Relaxed crystal structures

YNbO4 (C2/c), relaxed in r2SCANh:
{"group": "C2/c", "cell": {"a": 7.061, "b": 10.958, "c": 5.078, "beta": 131.7}, "sites": [["Y", "4e", 0, 0.1286, 0.25], ["Nb", "4e", 0, 0.6075, 0.25], ["O", "8f", 0.1598, 0.2899, 0.6617], ["O", "8f", 0.2462, 0.4677, 0.202]]}

Y7GaNb8O32 (P1), relaxed in r2SCANh:
{"group": "P1", "cell": {"a": 7.58, "b": 9.6, "c": 9.465, "alpha": 109.59, "beta": 110.46, "gamma": 67.85}, "sites": [["Ga", "1a", 0.6433, 0.5099, 0.1424], ["Y", "1a", 0.0553, 0.1987, 0.0664], ["Y", "1a", 0.9441, 0.8053, 0.9344], ["Y", "1a", 0.3045, 0.4384, 0.8126], ["Y", "1a", 0.1878, 0.0565, 0.6817], ["Y", "1a", 0.5705, 0.6897, 0.5648], ["Y", "1a", 0.4398, 0.3107, 0.4329], ["Y", "1a", 0.8168, 0.9374, 0.3188], ["Nb", "1a", 0.9381, 0.3388, 0.4551], ["Nb", "1a", 0.8068, 0.4191, 0.7949], ["Nb", "1a", 0.1952, 0.5827, 0.2127], ["Nb", "1a", 0.0677, 0.6706, 0.545], ["Nb", "1a", 0.444, 0.825, 0.9635], ["Nb", "1a", 0.3082, 0.929, 0.2911], ["Nb", "1a", 0.6921, 0.0791, 0.7068], ["Nb", "1a", 0.5611, 0.1551, 0.0395], ["O", "1a", 0.5027, 0.3624, 0.0343], ["O", "1a", 0.2418, 0.3767, 0.2025], ["O", "1a", 0.8457, 0.4235, 1.0022], ["O", "1a", 0.8509, 0.3582, 0.2483], ["O", "1a", 0.5711, 0.3579, 0.7113], ["O", "1a", 0.1788, 0.3956, 0.5388], ["O", "1a", 0.0479, 0.3363, 0.73], ["O", "1a", 0.7044, 0.4144, 0.5252], ["O", "1a", 0.7521, 0.6246, 0.8005], ["O", "1a", 0.5, 0.622, 0.9798], ["O", "1a", 0.1359, 0.6712, 0.7554], ["O", "1a", 0.1278, 0.5763, 0.0029], ["O", "1a", 0.846, 0.603, 0.4857], ["O", "1a", 0.458, 0.6218, 0.2742], ["O", "1a", 0.3085, 0.5865, 0.4752], ["O", "1a", 0.9651, 0.669, 0.2857], ["O", "1a", 0.0048, 0.8799, 0.5531], ["O", "1a", 0.7482, 0.8753, 0.7068], ["O", "1a", 0.3689, 0.9131, 0.4936], ["O", "1a", 0.3852, 0.8268, 0.7573], ["O", "1a", 0.0851, 0.8489, 0.2116], ["O", "1a", 0.6735, 0.8988, 0.036], ["O", "1a", 0.5393, 0.8579, 0.2271], ["O", "1a", 0.2013, 0.9168, 0.0231], ["O", "1a", 0.2342, 0.1379, 0.2975], ["O", "1a", 0.9915, 0.1324, 0.4518], ["O", "1a", 0.6198, 0.1687, 0.2475], ["O", "1a", 0.6263, 0.0811, 0.5003], ["O", "1a", 0.3215, 0.1024, 0.9593], ["O", "1a", 0.9217, 0.1516, 0.7899], ["O", "1a", 0.8031, 0.0835, 0.9794], ["O", "1a", 0.4514, 0.1584, 0.767]]}

Y7NiNb8O32 (P1), relaxed in r2SCANh:
{"group": "P1", "cell": {"a": 7.573, "b": 9.466, "c": 9.611, "alpha": 109.63, "beta": 112.11, "gamma": 69.47}, "sites": [["Ni", "1a", 0.7356, 0.5252, 0.1412], ["Y", "1a", 0.0685, 0.1896, 0.0638], ["Y", "1a", 0.9348, 0.8089, 0.9363], ["Y", "1a", 0.3233, 0.4407, 0.8242], ["Y", "1a", 0.1876, 0.0576, 0.6813], ["Y", "1a", 0.5605, 0.6943, 0.5626], ["Y", "1a", 0.4324, 0.3104, 0.4308], ["Y", "1a", 0.8038, 0.9427, 0.3153], ["Nb", "1a", 0.9315, 0.3404, 0.4497], ["Nb", "1a", 0.8156, 0.4161, 0.783], ["Nb", "1a", 0.187, 0.5867, 0.2057], ["Nb", "1a", 0.0705, 0.6685, 0.5584], ["Nb", "1a", 0.4367, 0.829, 0.963], ["Nb", "1a", 0.308, 0.9209, 0.295], ["Nb", "1a", 0.6842, 0.0821, 0.7039], ["Nb", "1a", 0.5671, 0.17, 0.0437], ["O", "1a", 0.5245, 0.3754, 0.0478], ["O", "1a", 0.2479, 0.3785, 0.2025], ["O", "1a", 0.8747, 0.4111, 0.9881], ["O", "1a", 0.8758, 0.3554, 0.2461], ["O", "1a", 0.5739, 0.3545, 0.7079], ["O", "1a", 0.1749, 0.3998, 0.5426], ["O", "1a", 0.0543, 0.335, 0.7279], ["O", "1a", 0.7014, 0.4138, 0.5222], ["O", "1a", 0.7567, 0.6238, 0.7933], ["O", "1a", 0.5251, 0.6221, 0.9796], ["O", "1a", 0.1433, 0.6741, 0.7662], ["O", "1a", 0.1356, 0.5776, 0.0005], ["O", "1a", 0.8392, 0.6045, 0.4823], ["O", "1a", 0.4154, 0.6584, 0.2935], ["O", "1a", 0.289, 0.5888, 0.473], ["O", "1a", 0.9159, 0.6475, 0.2414], ["O", "1a", 0.0058, 0.8698, 0.5374], ["O", "1a", 0.7506, 0.8754, 0.7059], ["O", "1a", 0.3703, 0.9275, 0.5035], ["O", "1a", 0.3826, 0.8269, 0.7564], ["O", "1a", 0.0684, 0.8471, 0.2131], ["O", "1a", 0.6711, 0.8986, 0.0397], ["O", "1a", 0.5307, 0.8597, 0.2287], ["O", "1a", 0.1973, 0.9137, 0.0235], ["O", "1a", 0.2393, 0.1313, 0.2967], ["O", "1a", 0.9899, 0.134, 0.4515], ["O", "1a", 0.6226, 0.1755, 0.2497], ["O", "1a", 0.6272, 0.0823, 0.5001], ["O", "1a", 0.3261, 0.1047, 0.9607], ["O", "1a", 0.9246, 0.1424, 0.7843], ["O", "1a", 0.8042, 0.0859, 0.9832], ["O", "1a", 0.4542, 0.1644, 0.7754]]}

Y7AlNb8O32 (P1), relaxed in r2SCANh:
{"group": "P1", "cell": {"a": 7.564, "b": 9.616, "c": 9.437, "alpha": 109.57, "beta": 110.2, "gamma": 67.69}, "sites": [["Al", "1a", 0.6402, 0.5005, 0.1332], ["Y", "1a", 0.0531, 0.2002, 0.0661], ["Y", "1a", 0.9447, 0.8048, 0.9346], ["Y", "1a", 0.3022, 0.4376, 0.8118], ["Y", "1a", 0.1875, 0.0564, 0.6819], ["Y", "1a", 0.5712, 0.6886, 0.5645], ["Y", "1a", 0.4402, 0.3113, 0.4329], ["Y", "1a", 0.8175, 0.9371, 0.3192], ["Nb", "1a", 0.9375, 0.3387, 0.4523], ["Nb", "1a", 0.8047, 0.419, 0.7955], ["Nb", "1a", 0.2001, 0.582, 0.2129], ["Nb", "1a", 0.0678, 0.6716, 0.5449], ["Nb", "1a", 0.4458, 0.821, 0.964], ["Nb", "1a", 0.3062, 0.9321, 0.2911], ["Nb", "1a", 0.693, 0.0772, 0.7061], ["Nb", "1a", 0.5598, 0.1544, 0.0389], ["O", "1a", 0.506, 0.3612, 0.0322], ["O", "1a", 0.2411, 0.3768, 0.2017], ["O", "1a", 0.8348, 0.4244, 1.004], ["O", "1a", 0.8431, 0.362, 0.2469], ["O", "1a", 0.5693, 0.3587, 0.7106], ["O", "1a", 0.1783, 0.3947, 0.5383], ["O", "1a", 0.0476, 0.3357, 0.7325], ["O", "1a", 0.7061, 0.4142, 0.5269], ["O", "1a", 0.7491, 0.6246, 0.8027], ["O", "1a", 0.499, 0.6209, 0.9852], ["O", "1a", 0.137, 0.6708, 0.756], ["O", "1a", 0.1258, 0.5753, 0.0023], ["O", "1a", 0.8479, 0.6028, 0.4873], ["O", "1a", 0.4655, 0.6112, 0.2684], ["O", "1a", 0.3108, 0.5859, 0.4762], ["O", "1a", 0.9696, 0.6707, 0.2892], ["O", "1a", 0.0028, 0.8817, 0.5554], ["O", "1a", 0.7478, 0.8739, 0.7068], ["O", "1a", 0.3684, 0.9109, 0.4923], ["O", "1a", 0.3846, 0.8265, 0.7581], ["O", "1a", 0.0871, 0.8481, 0.211], ["O", "1a", 0.6725, 0.8985, 0.036], ["O", "1a", 0.5388, 0.8588, 0.2283], ["O", "1a", 0.2021, 0.9175, 0.0234], ["O", "1a", 0.2305, 0.141, 0.2975], ["O", "1a", 0.9914, 0.1323, 0.4511], ["O", "1a", 0.6196, 0.1685, 0.2473], ["O", "1a", 0.6246, 0.0811, 0.4995], ["O", "1a", 0.3191, 0.1052, 0.9586], ["O", "1a", 0.92, 0.1527, 0.7905], ["O", "1a", 0.8034, 0.0818, 0.979], ["O", "1a", 0.4514, 0.1574, 0.7656]]}

Y7MgNb8O32 (P1), relaxed in r2SCANh:
{"group": "P1", "cell": {"a": 7.539, "b": 9.572, "c": 9.546, "alpha": 109.99, "beta": 111.04, "gamma": 68.97}, "sites": [["Mg", "1a", 0.6825, 0.5337, 0.1603], ["Y", "1a", 0.058, 0.1955, 0.0661], ["Y", "1a", 0.9345, 0.8071, 0.9362], ["Y", "1a", 0.3167, 0.4395, 0.8183], ["Y", "1a", 0.1893, 0.0579, 0.6838], ["Y", "1a", 0.5689, 0.692, 0.5615], ["Y", "1a", 0.4399, 0.3118, 0.4342], ["Y", "1a", 0.8044, 0.9429, 0.318], ["Nb", "1a", 0.942, 0.3284, 0.4471], ["Nb", "1a", 0.8162, 0.4209, 0.7956], ["Nb", "1a", 0.2007, 0.5818, 0.207], ["Nb", "1a", 0.0746, 0.6755, 0.5562], ["Nb", "1a", 0.4364, 0.8265, 0.9608], ["Nb", "1a", 0.3045, 0.9256, 0.293], ["Nb", "1a", 0.6901, 0.0785, 0.7054], ["Nb", "1a", 0.5611, 0.1692, 0.0445], ["O", "1a", 0.5045, 0.3718, 0.0439], ["O", "1a", 0.2425, 0.3795, 0.2063], ["O", "1a", 0.8643, 0.4195, 0.9967], ["O", "1a", 0.8705, 0.3369, 0.2454], ["O", "1a", 0.5763, 0.3589, 0.7065], ["O", "1a", 0.1749, 0.4017, 0.5404], ["O", "1a", 0.0534, 0.3327, 0.7306], ["O", "1a", 0.7072, 0.4207, 0.5142], ["O", "1a", 0.7558, 0.6252, 0.7924], ["O", "1a", 0.4998, 0.6252, 0.9664], ["O", "1a", 0.1259, 0.6712, 0.7586], ["O", "1a", 0.1291, 0.5755, -0.0001], ["O", "1a", 0.8401, 0.6146, 0.451], ["O", "1a", 0.4391, 0.6352, 0.2817], ["O", "1a", 0.2975, 0.5926, 0.4731], ["O", "1a", 0.9278, 0.6612, 0.2614], ["O", "1a", 0.0061, 0.8777, 0.5454], ["O", "1a", 0.7504, 0.8727, 0.703], ["O", "1a", 0.3706, 0.9176, 0.4975], ["O", "1a", 0.3776, 0.8249, 0.7526], ["O", "1a", 0.0764, 0.8386, 0.2155], ["O", "1a", 0.6725, 0.8936, 0.0409], ["O", "1a", 0.5337, 0.8526, 0.2304], ["O", "1a", 0.1957, 0.9158, 0.0272], ["O", "1a", 0.2411, 0.1334, 0.3002], ["O", "1a", 0.9946, 0.1249, 0.451], ["O", "1a", 0.6172, 0.1708, 0.2503], ["O", "1a", 0.6271, 0.0827, 0.5012], ["O", "1a", 0.3238, 0.1049, 0.9603], ["O", "1a", 0.9242, 0.145, 0.7898], ["O", "1a", 0.7988, 0.0826, 0.9795], ["O", "1a", 0.4537, 0.1637, 0.7698]]}

Y7TiNb8O32 (C2), relaxed in r2SCANh:
{"group": "C2", "cell": {"a": 15.688, "b": 10.874, "c": 7.545, "beta": 116.6}, "sites": [["Y", "2a", 0, 0, 0], ["Y", "4c", 0.1238, 0.2454, 0.3742], ["Y", "4c", 0.1247, 0.7417, 0.8747], ["Y", "4c", 0.2498, 0.501, 0.2497], ["Ti", "2b", 0, 0.5007, 0.5], ["Nb", "2a", 0, 0.4802, 0], ["Nb", "2b", 0, 0.979, 0.5], ["Nb", "4c", 0.1235, 0.2686, 0.8703], ["Nb", "4c", 0.1236, 0.7601, 0.3753], ["Nb", "4c", 0.2464, 0.4819, 0.7436], ["O", "4c", 0.0083, 0.4104, 0.2423], ["O", "4c", 0.0106, 0.9023, 0.7367], ["O", "4c", 0.0224, 0.656, 0.3286], ["O", "4c", 0.0229, 0.1629, 0.8177], ["O", "4c", 0.102, 0.0828, 0.5581], ["O", "4c", 0.1018, 0.586, 0.0628], ["O", "4c", 0.1076, 0.3437, 0.6281], ["O", "4c", 0.1141, 0.8376, 0.1402], ["O", "4c", 0.1309, 0.3427, 0.108], ["O", "4c", 0.1361, 0.839, 0.6122], ["O", "4c", 0.14, 0.5782, 0.6855], ["O", "4c", 0.1494, 0.0827, 0.1915], ["O", "4c", 0.2261, 0.1633, 0.9315], ["O", "4c", 0.2276, 0.6585, 0.4391], ["O", "4c", 0.2387, 0.4026, 0.5123], ["O", "4c", 0.2433, 0.9041, 0.0197]]}

Y7RhNb8O32 (C2), no spin, relaxed in r2SCANh:
{"group": "C2", "cell": {"a": 15.6, "b": 10.948, "c": 7.552, "beta": 116.1}, "sites": [["Y", "2a", 0, 0, 0], ["Y", "4c", 0.1226, 0.2424, 0.3761], ["Y", "4c", 0.1245, 0.7379, 0.8745], ["Y", "4c", 0.2487, 0.4984, 0.2486], ["Rh", "2b", 0, 0.5382, 0.5], ["Nb", "2a", 0, 0.4718, 0], ["Nb", "2b", 0, 0.9743, 0.5], ["Nb", "4c", 0.1278, 0.2612, 0.8786], ["Nb", "4c", 0.1278, 0.7651, 0.3777], ["Nb", "4c", 0.2481, 0.471, 0.751], ["O", "4c", 0.0076, 0.4099, 0.2526], ["O", "4c", 0.0074, 0.9002, 0.7363], ["O", "4c", 0.0227, 0.6611, 0.3341], ["O", "4c", 0.023, 0.1606, 0.8175], ["O", "4c", 0.1024, 0.0773, 0.56], ["O", "4c", 0.0994, 0.5814, 0.0594], ["O", "4c", 0.1323, 0.3252, 0.6552], ["O", "4c", 0.1165, 0.8361, 0.1372], ["O", "4c", 0.1285, 0.3402, 0.1098], ["O", "4c", 0.1348, 0.835, 0.615], ["O", "4c", 0.1401, 0.5671, 0.6862], ["O", "4c", 0.1506, 0.0771, 0.1952], ["O", "4c", 0.2295, 0.153, 0.9483], ["O", "4c", 0.2262, 0.6573, 0.435], ["O", "4c", 0.2461, 0.3985, 0.516], ["O", "4c", 0.2398, 0.8984, 0.0068]]}

Y7ZrNb8O32 (P1), relaxed in r2SCANh:
{"group": "P1", "cell": {"a": 7.592, "b": 9.55, "c": 9.549, "alpha": 110.43, "beta": 111.74, "gamma": 68.26}, "sites": [["Zr", "1a", 0.6833, 0.5582, 0.1792], ["Y", "1a", 0.0626, 0.1902, 0.0665], ["Y", "1a", 0.9385, 0.8089, 0.9367], ["Y", "1a", 0.3173, 0.4408, 0.8207], ["Y", "1a", 0.1911, 0.0547, 0.6823], ["Y", "1a", 0.5594, 0.694, 0.5678], ["Y", "1a", 0.437, 0.3094, 0.4336], ["Y", "1a", 0.812, 0.9404, 0.3143], ["Nb", "1a", 0.9354, 0.3336, 0.457], ["Nb", "1a", 0.8125, 0.4194, 0.7957], ["Nb", "1a", 0.1867, 0.5795, 0.2058], ["Nb", "1a", 0.061, 0.6684, 0.5449], ["Nb", "1a", 0.4393, 0.8314, 0.9584], ["Nb", "1a", 0.3149, 0.9164, 0.2878], ["Nb", "1a", 0.6897, 0.0803, 0.7064], ["Nb", "1a", 0.5646, 0.1635, 0.044], ["O", "1a", 0.5191, 0.372, 0.0507], ["O", "1a", 0.2437, 0.3732, 0.2013], ["O", "1a", 0.858, 0.4214, 1.0024], ["O", "1a", 0.8738, 0.344, 0.2512], ["O", "1a", 0.5747, 0.3563, 0.7095], ["O", "1a", 0.1711, 0.4007, 0.5396], ["O", "1a", 0.0468, 0.3375, 0.7275], ["O", "1a", 0.701, 0.418, 0.5239], ["O", "1a", 0.7504, 0.6267, 0.8022], ["O", "1a", 0.4968, 0.6171, 0.9744], ["O", "1a", 0.1274, 0.6727, 0.7526], ["O", "1a", 0.1277, 0.573, -0.0011], ["O", "1a", 0.821, 0.6085, 0.4568], ["O", "1a", 0.4371, 0.6323, 0.2814], ["O", "1a", 0.2921, 0.5881, 0.47], ["O", "1a", 0.9367, 0.6545, 0.2586], ["O", "1a", 0.0047, 0.8725, 0.5415], ["O", "1a", 0.7508, 0.8738, 0.704], ["O", "1a", 0.3703, 0.9189, 0.4941], ["O", "1a", 0.3867, 0.8317, 0.7456], ["O", "1a", 0.0833, 0.8418, 0.2174], ["O", "1a", 0.6783, 0.9059, 0.0421], ["O", "1a", 0.5616, 0.8241, 0.2349], ["O", "1a", 0.2012, 0.9115, 0.0333], ["O", "1a", 0.2551, 0.1254, 0.2976], ["O", "1a", 0.9949, 0.1274, 0.4507], ["O", "1a", 0.6219, 0.1748, 0.2526], ["O", "1a", 0.631, 0.0798, 0.5004], ["O", "1a", 0.3233, 0.1046, 0.9594], ["O", "1a", 0.925, 0.1475, 0.7892], ["O", "1a", 0.8018, 0.0864, 0.9782], ["O", "1a", 0.4526, 0.1643, 0.7712]]}

Y7ScNb8O32 (C2), relaxed in r2SCANh:
{"group": "C2", "cell": {"a": 15.704, "b": 10.906, "c": 7.554, "beta": 116.58}, "sites": [["Y", "2a", 0, 0, 0], ["Y", "4c", 0.1241, 0.2444, 0.3746], ["Y", "4c", 0.1244, 0.7414, 0.8737], ["Y", "4c", 0.2496, 0.5003, 0.2496], ["Sc", "2b", 0, 0.5005, 0.5], ["Nb", "2a", 0, 0.4793, 0], ["Nb", "2b", 0, 0.9787, 0.5], ["Nb", "4c", 0.1245, 0.2663, 0.8723], ["Nb", "4c", 0.1242, 0.7615, 0.3748], ["Nb", "4c", 0.2475, 0.48, 0.7461], ["O", "4c", 0.0094, 0.4096, 0.2431], ["O", "4c", 0.0102, 0.9028, 0.7365], ["O", "4c", 0.0227, 0.1624, 0.8174], ["O", "4c", 0.0228, 0.6583, 0.3238], ["O", "4c", 0.1022, 0.082, 0.5588], ["O", "4c", 0.1017, 0.5842, 0.0606], ["O", "4c", 0.1113, 0.3404, 0.6331], ["O", "4c", 0.1147, 0.8382, 0.139], ["O", "4c", 0.1312, 0.3416, 0.1082], ["O", "4c", 0.1359, 0.8385, 0.6122], ["O", "4c", 0.1411, 0.5772, 0.6844], ["O", "4c", 0.1494, 0.082, 0.192], ["O", "4c", 0.2269, 0.1614, 0.9349], ["O", "4c", 0.2275, 0.6594, 0.4364], ["O", "4c", 0.2393, 0.4028, 0.5129], ["O", "4c", 0.2426, 0.9031, 0.0174]]}
